Relaxed structures from a DFT study of Mo(C6H6)2 adsorbed on amorphous SiO2 with 2.1 OSiMe3 and 2.1 OH per nm²

They can include metastable forms and reference structures, such as a clean host or a free molecule. Learned potentials proposed many of the starting structures, and made any amorphous part.

A slab (C21H48MoO60Si32), relaxed in r2SCAN+rVV10 with the first 34 atoms held:
162
Lattice="12.0481 0 0 -0.1842 12.0409 0 0 0 35" pbc="T T F"
H 6.495 8.504 5
H 1.397 2.37 5.221
H 5.891 4.253 5.189
H 11.44 11.547 5.236
O 0.269 11.591 5.618
O 0.771 2.226 5.933
O 8.161 3.645 6.092
H 10.633 4.226 6.212
Si 6.606 3.958 6.436
Si 6.571 8.685 6.449
Si 0.771 0.764 6.654
O 7.192 10.182 6.744
H 2.94 4.14 6.884
Si 9.444 3.98 7.027
O 5.941 2.668 7.147
O 7.549 7.546 7.092
O 5.076 8.57 7.086
O 2.237 0.405 7.21
O 6.488 5.182 7.481
O 9.145 0.083 7.704
O 11.695 0.874 7.784
O 9.067 5.368 7.81
O 3.884 10.753 7.875
O 9.703 2.679 7.951
Si 7.654 6.183 7.968
Si 7.948 10.878 8
Si 3.326 0.06 8.346
Si 10.2 1.178 8.301
Si 4.285 9.267 8.312
O 8.806 9.659 8.647
O 2.967 8.441 8.835
O 6.863 11.426 9.101
O 5.329 9.28 9.562
O 2.308 11.819 9.685
Si 3.013 4.296 8.328
O 3.019 5.893 8.448
O 4.471 1.164 8.662
Si 5.362 2.516 8.665
O 4.381 3.746 8.989
O 1.804 3.598 9.153
O 7.329 6.417 9.539
Si 2.849 7.016 9.565
O 6.531 2.631 9.798
O 10.325 1.083 9.907
Si 9.208 9.473 10.212
O 1.401 6.777 10.257
O 11.729 3.252 10.541
O 10.693 10.002 10.492
O 4.134 7.022 10.57
Si 1.294 3.311 10.667
O 9.01 7.959 10.717
Si 7.104 11.465 10.711
O 9.043 3.163 10.776
Si 10.453 2.346 10.928
Si 4.96 8.396 10.903
Si 7.601 2.444 11.001
Si 7.662 7.09 10.967
Si 2 0.29 11.133
O 7.893 0.86 11.098
O 8.2 10.366 11.091
O 1.963 1.923 11.216
O 0.32 11.81 11.356
O 6.406 7.998 11.482
O 1.677 4.574 11.641
Si 1.152 6.12 11.726
O 5.86 11.211 11.715
O 3.955 9.238 11.845
Si 11.407 10.607 11.809
O 7.934 6.059 12.18
O 11.683 6.161 12.307
O 2.743 11.618 12.264
O 10.726 1.836 12.427
O 0.217 9.357 12.376
O 7.123 2.833 12.509
O 1.941 7.175 12.693
Si 3.351 10.268 12.935
O 10.359 11.269 12.869
Si 1.147 8.453 13.35
Si 5.959 11.228 13.364
Si 10.292 0.719 13.511
Si 8.226 6.425 13.744
O 6.21 0.725 13.825
Si 7.344 1.866 13.809
O 9.721 7.049 13.849
O 8.756 1.084 13.879
Si 11.24 6.523 13.853
H 7.221 9.429 13.914
O 2.28 9.478 13.868
O 4.543 10.687 13.926
O 7.19 10.403 13.977
O 7.184 7.598 14.203
O 0.132 7.761 14.405
O 8.197 5.174 14.739
H 4.806 8.126 14.741
H 7.612 4.399 14.759
O 11.462 5.236 14.769
O 11.167 0.86 14.851
H 1.594 11.689 14.916
O 7.087 2.775 15.125
H 6.877 7.577 15.134
H 10.825 9.705 15.116
H 4.205 1.504 15.433
H 4.875 5.754 15.516
H 1.2 2.985 15.737
H 4.116 3.244 15.716
C 4.5 7.88 15.75
H 9.476 10.52 15.896
H 2.073 4.491 16.047
C 10.548 10.311 15.978
C 1.281 11.748 15.959
C 4.449 2.296 16.145
Si 11.48 11.915 16.097
C 4.532 6.533 16.188
H 10.195 2.869 16.296
H 8.499 8.328 16.309
H 4.048 9.93 16.271
H 1.957 0.577 16.401
C 1.252 3.858 16.393
Si 11.708 4.815 16.353
H 6.357 11.9 16.386
Si 6.265 2.326 16.524
H 1.649 10.852 16.464
C 4.059 8.905 16.617
H 9.338 4.354 16.676
C 10.25 3.793 16.875
H 10.704 9.706 16.875
H 7.972 0.632 17.078
C 6.879 0.652 17.055
H 3.862 2.127 17.052
H 0.65 6.968 17.081
C 7.976 8.196 17.25
H 8.275 6.053 17.312
H 10.944 6.981 17.293
H 1.503 3.514 17.4
C 11.841 6.363 17.384
H 6.434 4.607 17.475
C 4.101 6.208 17.498
H 7.507 10.299 17.454
C 11.276 0.662 17.741
Mo 5.744 7.781 17.699
C 6.653 3.592 17.817
H 4.116 5.178 17.836
C 7.872 6.911 17.833
H 10.209 0.833 17.892
H 11.793 1.614 17.867
H 10.287 3.537 17.936
C 3.628 8.58 17.926
C 7.435 9.323 17.91
H 6.52 0.416 18.061
H 7.703 3.552 18.113
H -0.087 6.112 18.442
C 3.644 7.232 18.363
H 11.435 12.029 18.532
H 3.299 9.363 18.599
H 6.045 3.407 18.708
C 7.235 6.754 19.086
C 6.793 9.167 19.162
H 3.328 6.987 19.37
H 7.147 5.771 19.53
H 6.366 10.027 19.664
C 6.698 7.883 19.752
H 6.194 7.76 20.703

A slab (C21H48MoO60Si32), relaxed in r2SCAN+rVV10 with the first 34 atoms held:
162
Lattice="12.0481 0 0 -0.1842 12.0409 0 0 0 35" pbc="T T F"
H 6.495 8.504 5
H 1.397 2.37 5.221
H 5.891 4.253 5.189
H 11.44 11.547 5.236
O 0.269 11.591 5.618
O 0.771 2.226 5.933
O 8.161 3.645 6.092
H 10.633 4.226 6.212
Si 6.606 3.958 6.436
Si 6.571 8.685 6.449
Si 0.771 0.764 6.654
O 7.192 10.182 6.744
H 2.94 4.14 6.884
Si 9.444 3.98 7.027
O 5.941 2.668 7.147
O 7.549 7.546 7.092
O 5.076 8.57 7.086
O 2.237 0.405 7.21
O 6.488 5.182 7.481
O 9.145 0.083 7.704
O 11.695 0.874 7.784
O 9.067 5.368 7.81
O 3.884 10.753 7.875
O 9.703 2.679 7.951
Si 7.654 6.183 7.968
Si 7.948 10.878 8
Si 3.326 0.06 8.346
Si 10.2 1.178 8.301
Si 4.285 9.267 8.312
O 8.806 9.659 8.647
O 2.967 8.441 8.835
O 6.863 11.426 9.101
O 5.329 9.28 9.562
O 2.308 11.819 9.685
Si 3.012 4.293 8.329
O 3.019 5.89 8.44
O 4.473 1.163 8.662
Si 5.364 2.517 8.668
O 4.382 3.746 8.989
O 1.806 3.592 9.158
O 7.326 6.428 9.531
Si 2.854 7.012 9.559
O 6.53 2.631 9.808
O 10.324 1.083 9.908
O 1.407 6.772 10.249
Si 9.2 9.479 10.216
O 10.677 10.025 10.504
O 11.735 3.234 10.554
O 4.145 7.012 10.558
Si 1.301 3.303 10.675
O 9.006 7.969 10.723
Si 7.096 11.484 10.7
O 9.043 3.165 10.791
Si 10.451 2.34 10.937
Si 4.969 8.382 10.9
Si 7.599 2.449 11.016
Si 7.669 7.075 10.966
Si 2.014 0.283 11.142
O 7.907 0.865 11.089
O 8.182 10.372 11.105
O 1.978 1.917 11.224
O 0.327 11.819 11.386
O 6.415 7.989 11.488
O 1.675 4.572 11.642
Si 1.148 6.119 11.718
O 5.836 11.261 11.691
O 3.968 9.225 11.844
Si 11.412 10.608 11.819
O 7.952 6.016 12.141
O 11.673 6.179 12.273
O 2.767 11.597 12.259
O 10.713 1.823 12.438
O 0.23 9.36 12.363
O 7.115 2.812 12.527
O 1.941 7.17 12.686
Si 3.363 10.243 12.942
O 10.346 11.252 12.89
Si 1.146 8.443 13.346
Si 5.936 11.244 13.334
H 8.01 10.396 13.418
Si 10.285 0.716 13.531
Si 8.228 6.374 13.725
Si 7.333 1.856 13.836
Si 11.214 6.535 13.82
O 9.699 7.072 13.798
O 7.15 10.287 13.845
O 6.188 0.718 13.853
O 8.724 1.016 13.855
O 2.283 9.464 13.868
O 4.571 10.642 13.931
H 7.043 8.297 14.024
O 7.108 7.376 14.31
O 0.111 7.765 14.382
H 1.611 11.905 14.522
O 8.328 5.064 14.633
O 11.443 5.242 14.72
H 7.661 4.376 14.772
O 11.123 0.861 14.885
H 4.409 7.669 14.903
H 10.895 9.813 15.144
O 7.117 2.75 15.161
H 1.294 3.095 15.556
C 1.475 12.022 15.597
H 5.127 5.438 15.743
H 2.097 0.942 15.878
H 2.134 4.621 15.874
C 4.082 7.334 15.88
H 4.654 0.979 15.988
C 10.934 10.315 16.111
H 2.046 11.238 16.098
Si 11.72 11.999 16.054
H 10.289 2.837 16.234
C 1.357 3.945 16.24
H 7.098 9.33 16.215
H 4.252 2.665 16.328
Si 11.766 4.82 16.293
H 2.99 9.15 16.329
C 4.499 6.069 16.363
H 7.334 11.954 16.438
H 9.907 10.402 16.483
C 4.853 1.814 16.663
Si 6.663 2.239 16.708
H 9.443 4.313 16.698
C 3.281 8.174 16.694
C 10.361 3.743 16.838
H 11.472 9.654 16.796
H 8.024 7.134 16.936
H 8.777 1.032 16.962
H 0.51 7.061 16.995
C 7.726 0.762 17.095
H 1.677 3.579 17.219
C 6.895 8.962 17.213
C 11.799 6.359 17.339
H 10.827 6.862 17.309
H 6.726 4.609 17.481
C 7.426 7.717 17.628
C 11.734 0.749 17.729
H 4.499 1.535 17.66
C 4.101 5.642 17.656
H 0.118 1.749 17.756
H 5.643 10.649 17.769
H 10.444 3.455 17.889
C 6.984 3.63 17.894
Mo 5.155 7.653 17.859
H 4.411 4.672 18.026
C 2.896 7.751 17.992
H 7.594 0.42 18.124
H 10.703 0.807 18.08
C 6.071 9.708 18.095
H 8.03 3.658 18.198
H 0.24 0.129 18.441
H -0.033 6.117 18.383
C 3.299 6.479 18.469
H 2.294 8.4 18.618
H 6.38 3.493 18.795
C 7.133 7.216 18.92
H 7.527 6.255 19.231
C 5.784 9.211 19.391
H 3.011 6.155 19.462
C 6.312 7.963 19.802
H 5.141 9.774 20.057
H 6.081 7.575 20.788

A slab (C9H36O60Si32), relaxed in r2SCAN+rVV10 with the first 34 atoms held:
137
Lattice="12.0481 0 0 -0.1842 12.0409 0 0 0 31" pbc="T T F"
H 6.495 8.504 5
H 1.397 2.37 5.221
H 5.891 4.253 5.189
H 11.44 11.547 5.236
O 0.269 11.591 5.618
O 0.771 2.226 5.933
O 8.161 3.645 6.092
H 10.633 4.226 6.212
Si 6.606 3.958 6.436
Si 6.571 8.685 6.449
Si 0.771 0.764 6.654
O 7.192 10.182 6.744
H 2.94 4.14 6.884
Si 9.444 3.98 7.027
O 5.941 2.668 7.147
O 7.549 7.546 7.092
O 5.076 8.57 7.086
O 2.237 0.405 7.21
O 6.488 5.182 7.481
O 9.145 0.083 7.704
O 11.695 0.874 7.784
O 9.067 5.368 7.81
O 3.884 10.753 7.875
O 9.703 2.679 7.951
Si 7.654 6.183 7.968
Si 7.948 10.878 8
Si 3.326 0.06 8.346
Si 10.2 1.178 8.301
Si 4.285 9.267 8.312
O 8.806 9.659 8.647
O 2.967 8.441 8.835
O 6.863 11.426 9.101
O 5.329 9.28 9.562
O 2.308 11.819 9.685
Si 3.014 4.292 8.327
O 3.011 5.89 8.443
O 4.47 1.165 8.661
Si 5.362 2.517 8.662
O 4.384 3.749 8.989
O 1.81 3.584 9.152
O 7.332 6.41 9.542
Si 2.84 7.014 9.558
O 6.544 2.633 9.777
O 10.333 1.084 9.907
O 1.389 6.771 10.245
Si 9.201 9.478 10.216
O 11.74 3.249 10.548
O 10.687 9.998 10.509
O 4.122 7.018 10.566
Si 1.306 3.301 10.669
O 9.002 7.963 10.72
Si 7.101 11.479 10.712
O 9.054 3.171 10.766
Si 10.46 2.347 10.93
Si 4.95 8.391 10.896
Si 7.609 2.455 10.983
Si 7.659 7.086 10.968
Si 2.006 0.278 11.141
O 7.904 0.872 11.087
O 8.183 10.364 11.091
O 1.97 1.913 11.223
O 0.324 11.801 11.37
O 6.389 7.977 11.482
O 1.697 4.572 11.633
Si 1.157 6.114 11.717
O 5.852 11.253 11.717
O 3.962 9.235 11.848
Si 11.392 10.614 11.827
O 7.938 6.074 12.199
O 11.695 6.131 12.319
O 2.749 11.604 12.271
O 10.722 1.842 12.432
O 0.19 9.369 12.427
O 7.107 2.87 12.471
O 1.941 7.185 12.669
Si 3.369 10.26 12.949
O 10.321 11.287 12.857
Si 1.149 8.448 13.358
Si 5.956 11.301 13.367
Si 10.247 0.732 13.512
Si 8.216 6.526 13.747
O 6.151 0.805 13.817
Si 7.306 1.927 13.793
O 8.718 1.147 13.86
Si 11.262 6.487 13.867
O 9.747 7.016 13.868
O 2.299 9.457 13.877
H 7.391 9.617 13.919
O 4.573 10.677 13.929
O 7.247 10.581 13.976
O 7.373 7.878 14.154
O 0.163 7.717 14.418
H 6.457 7.717 14.395
H 7.573 4.48 14.711
O 11.455 5.191 14.778
O 7.835 5.411 14.82
O 11.099 0.841 14.867
H 1.508 11.607 14.922
H 10.747 9.698 15.045
O 7.074 2.884 15.075
H 4.031 2.846 15.279
H 4.367 1.165 15.69
H 1.054 2.899 15.859
C 10.504 10.251 15.951
H 9.422 10.419 15.95
C 1.203 11.736 15.962
C 4.439 2.191 16.053
Si 11.402 11.874 16.1
H 9.982 2.868 16.202
H 1.866 0.604 16.332
H 1.954 4.365 16.255
Si 11.57 4.755 16.377
Si 6.184 2.66 16.49
C 1.086 3.761 16.529
H 1.603 10.891 16.527
H 9.172 4.39 16.591
C 10.051 3.779 16.8
H 5.72 5.067 16.8
H 10.742 9.607 16.802
H 7.156 0.416 16.856
H 3.797 2.288 16.933
H 0.455 6.924 17.153
H 10.742 6.909 17.266
C 6.191 4.282 17.395
C 11.642 6.304 17.412
C 7.029 1.319 17.46
H 1.242 3.396 17.547
H 7.197 4.617 17.648
C 11.151 0.602 17.738
H 8.016 1.649 17.79
H 10.072 0.71 17.863
H 11.611 1.582 17.864
H 10.035 3.497 17.855
H 6.45 1.047 18.347
H 5.624 4.181 18.324
H 11.706 6.059 18.475
H 11.33 11.997 18.542
